Relaxed surfaces of K2CdH4 (Pnma)

Miller indices refer to the conventional cell with roughly a = 7.9 Å, b = 6.0 Å, c = 10.6 Å. A slab's termination, or an adsorbate's site, needn't be the most stable one. Unless it was free, the lattice is the bulk crystal's, which may come from another functional.

A (001) slab (4 Cd, 16 H and 8 K atoms), relaxed in r2SCAN:
28
Lattice="6.0408 0 0 0 7.9172 0 0 0 24.9551" pbc="T T F"
K 4.531 7.49 7.934
H 0.014 5.351 8.371
H 3.006 5.351 8.371
H 1.51 0.033 8.743
H 4.531 2.11 8.755
K 1.51 2.846 8.923
Cd 1.51 6.142 9.011
Cd 4.531 1.813 10.555
H 1.51 5.702 10.812
H 4.531 0.032 10.921
K 4.531 5.209 10.867
H 3.051 2.603 11.292
H 6.01 2.603 11.292
K 1.51 0.223 11.883
K 1.51 4.181 13.072
H 3.051 6.561 13.663
H 6.01 6.561 13.663
H 4.531 3.991 14.034
K 4.531 1.25 14.088
H 1.51 1.743 14.143
Cd 4.531 5.771 14.4
Cd 1.51 2.183 15.944
K 1.51 6.805 16.032
H 1.51 3.992 16.213
H 4.531 6.068 16.2
H 0.014 1.392 16.584
H 3.006 1.392 16.584
K 4.531 3.531 17.021

A (210) slab (16 Cd, 64 H and 32 K atoms), relaxed in r2SCAN:
112
Lattice="10.6403 0 0 0 14.4446 0 0 0 29.6237" pbc="T T F"
H 7.56 3.644 8.036
H 8.4 10.867 8.036
H 4.687 4.938 8.676
H 0.634 12.16 8.676
K 7.18 1.216 8.973
K 8.78 8.438 8.973
Cd 6.402 4.599 9.068
Cd 9.558 11.822 9.068
H 4.018 1.015 9.281
H 1.302 8.238 9.281
H 7.304 6.16 9.492
H 8.657 13.382 9.492
K 9.644 4.415 9.76
K 6.317 11.637 9.76
K 1.05 0.031 10.056
K 4.27 7.253 10.056
H 1.563 5.453 10.489
H 3.757 12.675 10.489
K 3.491 3.453 10.722
H 6.373 3.599 10.683
Cd 0.93 7.159 10.668
K 1.829 10.675 10.722
H 9.588 10.821 10.683
Cd 4.39 14.381 10.668
H 9.183 1.567 10.802
H 6.778 8.789 10.802
H 9.767 6.978 10.997
H 6.194 14.2 10.997
H 1.036 2.532 11.892
H 4.284 9.754 11.892
H 3.738 0.677 12.194
K 7.382 6.084 12.217
H 1.582 7.9 12.194
K 8.578 13.307 12.217
Cd 9.903 2.297 12.311
H 4.412 5.939 12.342
Cd 6.058 9.519 12.311
H 0.909 13.162 12.342
H 9.203 3.959 12.617
H 6.757 11.181 12.617
K 6.276 1.986 12.942
K 9.684 9.209 12.942
K 1.046 5.243 13.449
K 4.274 12.466 13.449
H 3.698 3.351 13.634
H 1.622 10.573 13.634
H 9.656 1.264 13.781
H 6.305 8.486 13.781
Cd 4.519 4.962 13.86
Cd 0.801 12.185 13.86
K 2.023 1.205 14.134
K 3.297 8.427 14.134
H 6.264 4.627 14.294
H 9.697 11.849 14.294
H 9.061 6.433 14.373
H 6.9 13.655 14.373
H 4.377 0.426 15.33
H 3.74 5.842 15.25
H 0.943 7.648 15.33
H 1.58 13.064 15.25
K 8.617 3.848 15.49
K 7.343 11.07 15.49
Cd 6.121 0.09 15.764
H 0.984 3.789 15.843
Cd 9.839 7.313 15.764
H 4.336 11.011 15.843
H 6.943 1.702 15.99
H 9.018 8.924 15.99
K 6.366 7.032 16.175
K 9.594 14.254 16.175
K 4.364 3.066 16.682
K 0.956 10.288 16.682
H 1.437 1.094 17.006
H 3.883 8.316 17.006
Cd 0.738 2.755 17.313
H 9.732 6.335 17.282
Cd 4.582 9.978 17.313
H 6.229 13.558 17.282
H 6.903 4.375 17.43
K 2.062 6.191 17.406
H 9.058 11.598 17.43
K 3.258 13.413 17.406
H 9.604 2.521 17.732
H 6.356 9.743 17.732
H 4.447 5.297 18.627
H 0.873 12.519 18.627
H 1.458 3.486 18.822
H 3.863 10.708 18.822
H 4.268 1.453 18.941
K 7.15 1.6 18.902
H 1.053 8.676 18.941
K 8.811 8.822 18.902
Cd 6.25 5.116 18.955
Cd 9.71 12.339 18.955
H 6.883 6.822 19.135
H 9.078 14.044 19.135
K 9.59 5.022 19.567
K 6.37 12.244 19.567
K 0.997 0.638 19.863
K 4.324 7.86 19.863
H 1.984 6.115 20.132
H 3.336 13.337 20.132
H 6.622 4.037 20.343
H 9.338 11.26 20.343
Cd 4.238 0.453 20.556
Cd 1.082 7.676 20.556
K 3.46 3.837 20.651
K 1.86 11.059 20.651
H 5.954 0.115 20.947
H 10.007 7.337 20.947
H 3.08 1.408 21.588
H 2.24 8.631 21.588

A (010) slab (8 Cd, 32 H and 16 K atoms), relaxed in r2SCAN with the first 24 atoms held:
56
Lattice="7.9172 0 0 0 10.6403 0 0 0 27.6058" pbc="T T F"
H 0.016 0.892 12.293
Cd 1.823 0.862 12.293
K 5.227 0.928 12.293
K 1.268 4.392 12.293
H 3.975 4.428 12.293
Cd 5.781 4.459 12.293
H 6.425 6.179 12.293
K 3.862 7.358 12.293
K 7.82 8.603 12.293
H 2.467 9.781 12.293
H 2.481 1.668 13.785
H 6.44 3.652 13.785
H 1.478 6.988 13.821
H 5.436 8.973 13.821
H 5.451 0.859 15.313
K 0.097 2.037 15.313
K 4.056 3.283 15.313
H 1.492 4.461 15.313
Cd 2.136 6.182 15.313
H 3.943 6.212 15.313
K 6.649 6.248 15.313
K 2.69 9.712 15.313
H 7.901 9.748 15.313
Cd 6.095 9.779 15.313
H 1.165 6.909 7.934
H 5.124 9.052 7.934
K 6.527 6.727 9.118
K 2.569 9.233 9.118
Cd 2.004 6 9.223
H 3.842 6.011 9.208
H 7.801 9.949 9.208
Cd 5.963 9.961 9.223
H 5.439 1.064 9.443
H 1.481 4.257 9.443
K 0.044 2.034 9.513
K 4.003 3.286 9.513
H 2.424 1.624 10.747
H 6.382 3.696 10.747
H 1.533 6.895 10.8
H 5.491 9.066 10.8
H 2.426 1.575 16.806
H 6.384 3.746 16.806
H 1.535 6.944 16.859
H 5.493 9.016 16.859
K 3.914 7.354 18.093
K 7.873 8.606 18.093
H 6.437 6.384 18.163
H 2.478 9.577 18.163
H 0.117 0.691 18.398
Cd 1.954 0.68 18.383
H 4.075 4.629 18.398
Cd 5.913 4.64 18.383
K 5.349 1.407 18.488
K 1.39 3.913 18.488
H 2.793 1.588 19.672
H 6.752 3.732 19.672

A (102) slab (12 Cd, 48 H and 24 K atoms), relaxed in r2SCAN with the first 32 atoms held:
84
Lattice="6.0408 0 0 0 19.0773 0 0 0 28.933" pbc="T T F"
H 4.531 1.25 12.14
K 4.531 4.537 12.196
K 1.51 1.397 12.321
H 1.51 4.685 12.378
K 1.51 7.47 12.829
H 4.531 15.033 12.921
H 4.531 12.022 13.008
K 1.51 15.257 12.989
H 4.531 6.764 13.735
H 0.018 17.948 13.906
H 3.002 17.948 13.906
K 1.51 11.45 14.004
Cd 4.531 13.538 13.99
Cd 1.51 4.26 14.165
H 0.018 3.264 14.467
H 3.002 3.264 14.467
H 3.038 9.242 14.466
H 6.023 9.242 14.466
Cd 4.531 8.246 14.768
K 4.531 1.056 14.929
Cd 1.51 18.045 14.943
H 3.038 13.635 15.027
H 6.023 13.635 15.027
H 1.51 5.742 15.198
H 1.51 0.484 15.925
K 4.531 16.327 15.944
H 1.51 16.551 16.012
K 4.531 5.036 16.104
H 4.531 7.821 16.555
K 4.531 11.109 16.612
K 1.51 7.969 16.737
H 1.51 11.256 16.793
H 1.51 17.329 7.915
K 4.531 16.888 8.019
H 4.531 8.18 8.2
K 1.51 0.87 8.659
K 1.51 8.888 8.823
H 4.531 5.157 9.038
H 4.531 0.225 9.183
Cd 4.531 6.904 9.462
H 0.01 11.349 9.602
H 3.01 11.349 9.602
K 1.51 4.913 9.707
Cd 1.51 16.684 9.677
H 3.057 15.797 9.978
H 6.004 15.797 9.978
H 0.051 2.588 10.094
H 2.969 2.588 10.094
Cd 4.531 1.683 10.329
H 3.043 7.185 10.539
H 6.018 7.185 10.539
K 4.531 13.447 10.501
Cd 1.51 11.563 10.587
H 1.51 18.192 10.744
K 4.531 9.749 11.455
H 1.51 10.01 11.658
H 1.51 13.021 11.65
K 4.531 17.524 11.751
K 1.51 14.059 17.182
H 4.531 2.496 17.275
H 4.531 18.563 17.283
K 1.51 2.757 17.478
H 4.531 13.392 18.189
Cd 4.531 0.943 18.346
H 0.023 5.321 18.394
H 2.997 5.321 18.394
K 1.51 18.136 18.432
Cd 1.51 10.822 18.604
H 3.072 9.918 18.839
H 5.99 9.918 18.839
H 0.037 15.786 18.955
H 2.984 15.786 18.955
K 4.531 7.593 19.226
H 3.031 1.157 19.331
H 6.03 1.157 19.331
Cd 4.531 14.899 19.256
Cd 1.51 5.602 19.471
H 1.51 12.281 19.75
H 1.51 7.349 19.894
K 4.531 3.618 20.11
K 4.531 11.636 20.274
H 1.51 4.326 20.733
K 1.51 14.695 20.914
H 4.531 14.255 21.018
